Relaxed structures: Fm-3m Ag(100) on Pm-3m KMgF3(100)

2 cells of Ag(100) on 1 of KMgF3(100), with [010] along [010]; the film is strained by −3.2% and −3.2% in the plane and +4.3% along its normal. The learned potential PET-MAD placed the film on the substrate, for up to three pairs of terminations. DFT then relaxed up to 6 Å on each side of the interface, with the rest of the substrate held and the rest of the film rigid, and the same atoms of each slab alone.

The interface (12 Ag, 15 F, 5 K and 5 Mg atoms), relaxed in r2SCAN+rVV10:
37
Lattice="3.95 0 0 0 3.95 0 0 0 44.8" pbc="T T F"
F 1.971 1.975 6.865
K 3.949 3.949 6.941
Mg 1.972 1.975 8.845
F 1.974 0 8.861
F 3.948 1.975 8.86
F 1.973 1.975 10.837
K 3.947 3.946 10.849
F 1.975 0 12.823
F 0 1.975 12.823
Mg 1.975 1.975 12.823
K 0 0 14.798
F 1.975 1.975 14.798
F 1.975 0 16.773
F 0 1.975 16.773
Mg 1.975 1.975 16.773
K 0 0 18.748
F 1.975 1.975 18.748
F 1.976 0.001 20.734
F 0.001 1.975 20.735
Mg 1.976 1.976 20.729
K 0.003 0.001 22.742
F 1.977 1.977 22.71
F 1.978 0.004 24.704
F 0.003 1.979 24.703
Mg 1.978 1.979 24.668
Ag 1.976 0.023 27.397
Ag 0.001 1.998 27.398
Ag 0.002 0.024 29.5
Ag 1.977 1.999 29.479
Ag 1.978 0.026 31.617
Ag 0.004 2.001 31.618
Ag 0.005 0.027 33.742
Ag 1.98 2.002 33.742
Ag 1.973 0.02 35.874
Ag 3.948 1.995 35.874
Ag 3.948 0.021 37.978
Ag 1.973 1.996 37.978

The slab of Pm-3m KMgF3(100) alone (15 F, 5 K and 5 Mg atoms), relaxed in r2SCAN+rVV10:
25
Lattice="3.95 0 0 0 3.95 0 0 0 32" pbc="T T F"
F 1.971 1.975 7.052
K 3.949 3.949 7.127
F 1.974 0 9.047
Mg 1.972 1.975 9.031
F 3.948 1.975 9.046
F 1.973 1.975 11.024
K 3.947 3.946 11.035
F 1.975 0 13.01
F 0 1.975 13.01
Mg 1.975 1.975 13.01
K 0 0 14.985
F 1.975 1.975 14.985
F 1.975 0 16.96
F 0 1.975 16.96
Mg 1.975 1.975 16.96
K 0 0 18.935
F 1.975 1.975 18.935
F 1.979 0.001 20.924
F 0.004 1.976 20.922
Mg 1.98 1.976 20.914
F 1.982 1.976 22.896
K 0.01 0 22.953
Mg 1.987 1.977 24.834
F 1.986 0.001 24.948
F 0.011 1.976 24.948

The strained slab of Fm-3m Ag(100) alone (12 Ag atoms), relaxed in r2SCAN+rVV10:
12
Lattice="3.95 0 0 0 3.95 0 0 0 24" pbc="T T F"
Ag 1.981 0.033 6.699
Ag 0.006 2.008 6.699
Ag 0.006 0.033 8.803
Ag 1.981 2.008 8.803
Ag 1.983 0.034 10.935
Ag 0.008 2.009 10.935
Ag 0.01 0.035 13.065
Ag 1.985 2.01 13.065
Ag 1.978 0.028 15.197
Ag 0.003 2.003 15.197
Ag 0.003 0.029 17.301
Ag 1.978 2.004 17.301

The interface (12 Ag, 15 F, 5 K and 5 Mg atoms), relaxed in r2SCAN+rVV10:
37
Lattice="3.95 0 0 0 3.95 0 0 0 44.8" pbc="T T F"
F 3.947 1.976 6.719
F 1.966 3.95 6.719
Mg 1.971 1.976 6.829
K 3.947 3.949 8.713
F 1.974 1.975 8.768
F 1.971 0.001 10.741
Mg 1.976 1.976 10.749
F 3.948 1.975 10.74
K 0 0 12.729
F 1.975 1.975 12.729
F 1.975 0 14.704
F 0 1.975 14.704
Mg 1.975 1.975 14.704
K 0 0 16.679
F 1.975 1.975 16.679
F 1.975 0 18.654
F 0 1.975 18.654
Mg 1.975 1.975 18.654
K 0.002 0.001 20.622
F 1.976 1.976 20.64
F 1.978 0.002 22.605
F 0.003 1.977 22.605
Mg 1.978 1.977 22.631
K 0.004 0.002 24.483
F 1.979 1.979 24.618
Ag 1.993 2.014 27.401
Ag 0.019 0.04 27.614
Ag 1.994 0.04 29.613
Ag 0.019 2.015 29.613
Ag 0.02 0.042 31.743
Ag 1.995 2.017 31.736
Ag 1.996 0.043 33.861
Ag 0.021 2.018 33.861
Ag 0.014 0.036 35.994
Ag 1.989 2.011 35.994
Ag 1.989 0.036 38.098
Ag 0.014 2.011 38.098

The slab of Pm-3m KMgF3(100) alone (15 F, 5 K and 5 Mg atoms), relaxed in r2SCAN+rVV10:
25
Lattice="3.95 0 0 0 3.95 0 0 0 32" pbc="T T F"
F 3.947 1.976 7.056
F 1.966 3.95 7.056
Mg 1.971 1.976 7.165
K 3.947 3.949 9.049
F 1.974 1.975 9.104
F 1.971 0.001 11.077
Mg 1.976 1.976 11.085
F 3.948 1.975 11.076
K 0 0 13.066
F 1.975 1.975 13.066
F 1.975 0 15.04
F 0 1.975 15.04
Mg 1.975 1.975 15.04
K 0 0 17.015
F 1.975 1.975 17.015
F 1.975 0 18.991
F 0 1.975 18.991
Mg 1.975 1.975 18.991
F 1.976 1.975 20.977
K 3.949 3.946 20.965
F 1.977 0 22.948
F 0.001 1.976 22.948
Mg 1.977 1.976 22.972
K 0.003 0.002 24.87
F 1.977 1.974 24.946
